Relaxed structures: P6/mmm MgB2(0001) on P63/mmc Ru(0001)

7 cells of MgB2(0001) on 9 of Ru(0001), with [1-540] along [11-20]; the film is strained by −0.2% and −0.2% in the plane and +0.1% along its normal. The learned potential PET-MAD placed the film on the substrate, for up to three pairs of terminations. DFT then relaxed up to 6 Å on each side of the interface, with the rest of the substrate held and the rest of the film rigid, and the same atoms of each slab alone.

The interface (56 B, 28 Mg and 54 Ru atoms), relaxed in r2SCAN+rVV10:
138
Lattice="8.0975 0 0 -4.0488 7.0126 0 0 0 38.4" pbc="T T F"
Ru 0.001 1.557 6.966
Ru 2.7 1.557 6.966
Ru 5.399 1.557 6.966
Ru -1.349 3.895 6.966
Ru 1.35 3.895 6.966
Ru 4.05 3.895 6.966
Ru -2.698 6.232 6.966
Ru 0.001 6.232 6.966
Ru 2.7 6.232 6.966
Ru 1.35 0.779 9.018
Ru 4.049 0.779 9.018
Ru 6.748 0.779 9.018
Ru 0 3.117 9.018
Ru 2.699 3.117 9.018
Ru 5.399 3.117 9.018
Ru -1.349 5.455 9.018
Ru 1.35 5.455 9.018
Ru 4.049 5.455 9.018
Ru -0.001 1.557 11.169
Ru 2.699 1.557 11.169
Ru 5.398 1.557 11.169
Ru -1.35 3.895 11.169
Ru 1.349 3.895 11.169
Ru 4.048 3.895 11.169
Ru -2.7 6.232 11.169
Ru -0.001 6.232 11.169
Ru 2.699 6.232 11.169
Ru 1.366 0.777 13.309
Ru 4.074 0.765 13.317
Ru 6.769 0.766 13.336
Ru 0.01 3.107 13.317
Ru 2.719 3.104 13.32
Ru 5.409 3.095 13.309
Ru -1.329 5.442 13.326
Ru 1.378 5.438 13.307
Ru 4.071 5.442 13.312
Ru 5.427 1.535 15.447
Ru -0.019 1.555 15.44
Ru 2.719 1.565 15.409
Ru -1.391 3.898 15.435
Ru 1.361 3.879 15.418
Ru 4.038 3.893 15.414
Ru 0.021 6.191 15.427
Ru 2.715 6.244 15.437
Ru -2.677 6.263 15.421
Ru 4.077 0.735 17.484
Ru 1.398 0.795 17.514
Ru -0.025 3.11 17.491
Ru 5.343 3.114 17.54
Ru 1.372 5.417 17.507
Ru 4.097 5.477 17.502
Ru 2.702 3.099 17.613
Ru -1.345 5.45 17.581
Ru 6.748 0.778 17.917
B 3.863 4.329 19.339
B 2.164 0.046 19.438
B 0.377 0.36 19.443
B 5.042 1.18 19.405
B 3.177 1.474 19.363
B -0.135 2.039 19.41
B 6.249 2.453 19.441
B 1.054 3.494 19.357
B 5.634 4.18 19.406
B 0.321 5.1 19.414
B 3.206 6.107 19.4
B 1.488 6.492 19.434
B 2.705 3.101 19.675
B -1.343 5.448 19.668
Mg 6.751 0.766 21.224
Mg 1.537 1.753 21.23
Mg 4.456 2.774 21.227
Mg -0.755 3.758 21.229
Mg 2.111 4.794 21.225
Mg -3.099 5.777 21.226
Mg -0.181 6.795 21.228
B 2.103 0.076 22.965
B 0.409 0.46 22.964
B 4.994 1.076 22.96
B 3.301 1.461 22.961
B -0.209 2.081 22.961
B 6.191 2.465 22.96
B 2.683 3.081 22.957
B 0.983 3.466 22.961
B 5.574 4.081 22.96
B 3.878 4.469 22.958
B 0.37 5.084 22.963
B -1.328 5.47 22.959
B 3.262 6.084 22.958
B 1.563 6.468 22.96
Mg 6.75 0.769 24.73
Mg 1.544 1.771 24.73
Mg 4.436 2.773 24.73
Mg -0.769 3.775 24.73
Mg 2.123 4.776 24.73
Mg -3.083 5.778 24.73
Mg -0.191 6.78 24.73
B 2.123 0.101 26.478
B 0.387 0.435 26.478
B 5.015 1.103 26.478
B 3.279 1.437 26.478
B -0.191 2.105 26.478
B 6.171 2.439 26.478
B 2.701 3.107 26.478
B 0.966 3.441 26.478
B 5.593 4.109 26.478
B 3.858 4.443 26.478
B 0.388 5.11 26.478
B -1.348 5.444 26.478
B 3.279 6.112 26.478
B 1.544 6.446 26.478
Mg 6.749 0.773 28.167
Mg 1.543 1.774 28.167
Mg 4.436 2.776 28.167
Mg -0.77 3.778 28.167
Mg 2.122 4.78 28.167
Mg -3.084 5.782 28.167
Mg -0.192 6.783 28.167
B 2.123 0.102 29.905
B 0.388 0.437 29.906
B 5.015 1.104 29.905
B 3.28 1.439 29.906
B -0.19 2.106 29.905
B 6.172 2.44 29.906
B 2.702 3.108 29.905
B 0.966 3.442 29.906
B 5.594 4.109 29.905
B 3.858 4.444 29.906
B 0.388 5.111 29.905
B -1.347 5.446 29.906
B 3.28 6.113 29.905
B 1.544 6.448 29.906
Mg 6.751 0.771 31.562
Mg 1.545 1.773 31.562
Mg 4.437 2.775 31.562
Mg -0.768 3.777 31.562
Mg 2.124 4.778 31.562
Mg -3.082 5.78 31.562
Mg -0.19 6.782 31.562

The strained slab of P6/mmm MgB2(0001) alone (56 B and 28 Mg atoms), relaxed in r2SCAN+rVV10:
84
Lattice="8.0975 0 0 -4.0488 7.0126 0 0 0 25.6" pbc="T T F"
B 0.466 1.968 6.585
B 5.523 2.581 6.593
B 2.191 0.169 6.773
B 0.433 0.341 6.755
B 5.02 1.059 6.814
B 0.954 3.496 6.81
B 5.54 4.208 6.752
B 3.78 4.39 6.769
B 0.374 5.131 6.847
B -1.378 5.426 6.776
B 3.298 6.139 6.78
B 1.546 6.435 6.849
B 3.339 1.472 6.886
B 2.633 3.079 6.883
Mg 6.768 0.793 8.493
Mg -0.797 3.76 8.492
Mg 2.099 4.784 8.567
Mg -3.087 5.782 8.55
Mg -0.177 6.782 8.568
Mg 1.587 1.767 8.686
Mg 4.385 2.785 8.683
B 2.098 0.073 10.347
B 0.397 0.455 10.335
B -0.219 2.086 10.306
B 6.191 2.466 10.307
B 5.574 4.097 10.335
B 3.874 4.478 10.346
B 0.354 5.079 10.337
B -1.333 5.461 10.335
B 3.256 6.104 10.335
B 1.57 6.486 10.337
B 4.996 1.079 10.35
B 3.296 1.456 10.372
B 2.677 3.096 10.371
B 0.976 3.474 10.35
Mg 6.746 0.773 12.113
Mg 1.54 1.775 12.113
Mg 4.432 2.777 12.113
Mg -0.773 3.779 12.113
Mg 2.118 4.781 12.113
Mg -3.087 5.782 12.113
Mg -0.195 6.784 12.113
B 2.119 0.105 13.861
B 0.383 0.44 13.861
B 5.011 1.107 13.861
B 3.275 1.441 13.861
B -0.195 2.109 13.861
B 6.167 2.443 13.861
B 2.697 3.111 13.861
B 0.962 3.445 13.861
B 5.589 4.113 13.861
B 3.854 4.447 13.861
B 0.383 5.115 13.861
B -1.352 5.448 13.861
B 3.275 6.116 13.861
B 1.54 6.45 13.861
Mg 6.745 0.777 15.55
Mg 1.539 1.778 15.55
Mg 4.431 2.78 15.55
Mg -0.774 3.782 15.55
Mg 2.118 4.784 15.55
Mg -3.088 5.786 15.55
Mg -0.196 6.787 15.55
B 2.119 0.106 17.287
B 0.384 0.441 17.288
B 5.011 1.108 17.287
B 3.276 1.443 17.288
B -0.195 2.11 17.287
B 6.168 2.445 17.288
B 2.697 3.112 17.287
B 0.962 3.446 17.288
B 5.589 4.114 17.287
B 3.854 4.448 17.288
B 0.384 5.115 17.287
B -1.351 5.45 17.288
B 3.276 6.117 17.287
B 1.54 6.452 17.288
Mg 6.747 0.775 18.944
Mg 1.541 1.777 18.944
Mg 4.433 2.779 18.944
Mg -0.772 3.781 18.944
Mg 2.119 4.783 18.944
Mg -3.086 5.784 18.944
Mg -0.194 6.786 18.944
